Relaxed structures: I4/mmm In(101) on Fm-3m VN(100)

7 cells of In(101) on 8 of VN(100), with [10-1] along [011]; the film is strained by +0.6% and +0.2% in the plane and −0.5% along its normal. The learned potential PET-MAD placed the film on the substrate, for up to three pairs of terminations. DFT then relaxed up to 6 Å on each side of the interface, with the rest of the substrate held and the rest of the film rigid, and the same atoms of each slab alone.

The interface (In35N48V48), relaxed in r2SCAN+rVV10:
131
Lattice="-5.7975 0 0 -2.8987 -11.595 0 0 0 38.4" pbc="T T F"
N -8.692 -11.592 7.365
N -5.793 -11.592 7.365
N -5.793 -8.693 7.365
N -2.894 -8.693 7.365
N -5.793 -5.794 7.365
N -2.894 -5.794 7.365
N -5.793 -2.896 7.365
N -2.894 -2.896 7.365
V -7.246 -10.145 7.614
V -4.348 -10.145 7.614
V -7.246 -7.246 7.614
V -4.348 -7.246 7.614
V -4.348 -4.347 7.614
V -1.449 -4.347 7.614
V -4.348 -1.448 7.614
V -1.449 -1.448 7.614
V -5.795 -8.7 9.415
V -2.897 -8.7 9.415
V -5.795 -5.801 9.415
V -2.897 -5.801 9.415
V -5.795 -2.903 9.415
V -2.897 -2.903 9.415
V -5.795 -0.004 9.415
V -2.897 -0.004 9.415
N -7.243 -10.148 9.527
N -4.344 -10.148 9.527
N -7.243 -7.249 9.527
N -4.344 -7.249 9.527
N -4.344 -4.351 9.527
N -1.445 -4.351 9.527
N -4.344 -1.452 9.527
N -1.445 -1.452 9.527
V -7.247 -10.146 11.562
V -4.348 -10.146 11.562
N -5.798 -8.696 11.562
N -2.899 -8.696 11.562
V -7.247 -7.247 11.562
V -4.348 -7.247 11.562
N -5.798 -5.798 11.562
N -2.899 -5.798 11.562
V -4.348 -4.348 11.562
V -1.449 -4.348 11.562
N -5.798 -2.899 11.562
N -2.899 -2.899 11.562
V -4.348 -1.449 11.562
V -1.449 -1.449 11.562
N -2.899 0 11.562
N 0 0 11.562
V -2.917 -11.482 13.513
V -2.953 -8.765 13.535
V -5.61 -8.699 13.517
V -2.726 -5.797 13.517
V -5.85 -5.722 13.537
V -5.845 -3.034 13.52
V -2.968 -2.694 13.53
V -2.971 -0.2 13.541
N -4.394 -10.212 13.628
N -7.213 -10.139 13.619
N -7.207 -7.31 13.598
N -4.311 -7.178 13.594
N -4.319 -4.351 13.617
N -1.512 -4.292 13.638
N -4.5 -1.458 13.627
N -1.407 -1.449 13.633
N -8.669 -11.511 15.637
N -5.661 -8.681 15.598
N -2.957 -8.694 15.63
N -2.819 -5.852 15.614
N -5.87 -5.792 15.617
N -2.954 -2.85 15.638
N -2.935 -0.019 15.643
V -7.182 -9.971 15.737
V -7.19 -7.423 15.714
V -4.331 -7.115 15.706
V -4.316 -4.474 15.741
N -5.82 -2.979 15.658
V -4.542 -1.441 15.742
V -4.356 -10.218 15.765
V -1.575 -4.311 15.771
V -1.367 -1.419 15.75
V -5.731 -11.524 17.587
V -3.016 -8.754 17.582
V -5.798 -8.728 17.562
V -5.688 -5.768 17.558
V -2.863 -5.714 17.58
V -2.809 -2.993 17.576
V -5.935 -2.944 17.603
V -0.114 -0.018 17.598
N -7.248 -7.278 17.721
N -4.331 -7.215 17.74
N -4.397 -1.446 17.738
N -7.281 -10.154 17.791
N -4.376 -10.142 17.844
N -1.411 -4.419 17.848
N -4.343 -4.293 17.807
N -1.512 -1.46 17.795
In -4.263 -1.671 20.169
In -7.175 -10.018 20.295
In -7.145 -6.744 20.263
In -4.228 -4.985 20.395
In -4.249 -8.324 20.46
In -1.332 -3.369 20.535
In -1.354 -0.06 20.533
In -7.303 -8.562 23.218
In -4.399 -6.849 23.232
In -1.489 -5.263 23.215
In -4.396 -3.543 23.223
In -4.41 -0.278 23.201
In -4.413 -10.146 23.26
In -1.52 -1.881 23.279
In -2.676 -10.22 25.943
In -5.575 -8.564 25.943
In -2.676 -6.908 25.943
In -5.575 -5.251 25.943
In -2.676 -3.595 25.943
In -5.575 -1.938 25.943
In -2.676 -0.282 25.943
In -6.564 -10.227 28.556
In -3.665 -8.571 28.556
In -6.564 -6.915 28.556
In -3.665 -5.258 28.556
In -6.564 -3.602 28.556
In -3.665 -1.945 28.556
In -0.766 -0.289 28.556
In -4.652 -10.219 31.252
In -7.55 -8.562 31.252
In -4.652 -6.906 31.252
In -1.753 -5.25 31.252
In -4.652 -3.593 31.252
In -1.753 -1.937 31.252
In -4.652 -0.28 31.252

The strained slab of I4/mmm In(101) alone (In35), relaxed in r2SCAN+rVV10:
35
Lattice="-5.7975 0 0 -2.8987 -11.595 0 0 0 24" pbc="T T F"
In -5.859 -10.004 6.7
In -2.964 -8.343 6.71
In -5.86 -6.69 6.71
In -2.959 -5.032 6.711
In -5.859 -3.376 6.711
In -2.964 -1.72 6.707
In -0.061 -0.06 6.709
In -3.96 -10.005 9.391
In -6.854 -8.357 9.391
In -3.953 -6.692 9.394
In -6.847 -5.04 9.392
In -3.943 -3.378 9.395
In -1.049 -1.724 9.392
In -3.955 -0.067 9.391
In -7.848 -9.978 11.99
In -4.949 -8.321 11.99
In -2.05 -6.665 11.99
In -4.949 -5.008 11.99
In -2.05 -3.352 11.99
In -4.949 -1.696 11.99
In -2.051 -0.039 11.99
In -5.938 -9.985 14.603
In -3.04 -8.328 14.603
In -5.938 -6.672 14.603
In -3.04 -5.016 14.603
In -5.938 -3.359 14.603
In -3.039 -1.703 14.603
In -0.141 -0.046 14.603
In -4.026 -9.976 17.3
In -6.925 -8.32 17.3
In -4.026 -6.663 17.3
In -6.925 -5.007 17.3
In -4.026 -3.35 17.3
In -1.127 -1.694 17.3
In -4.026 -0.037 17.3
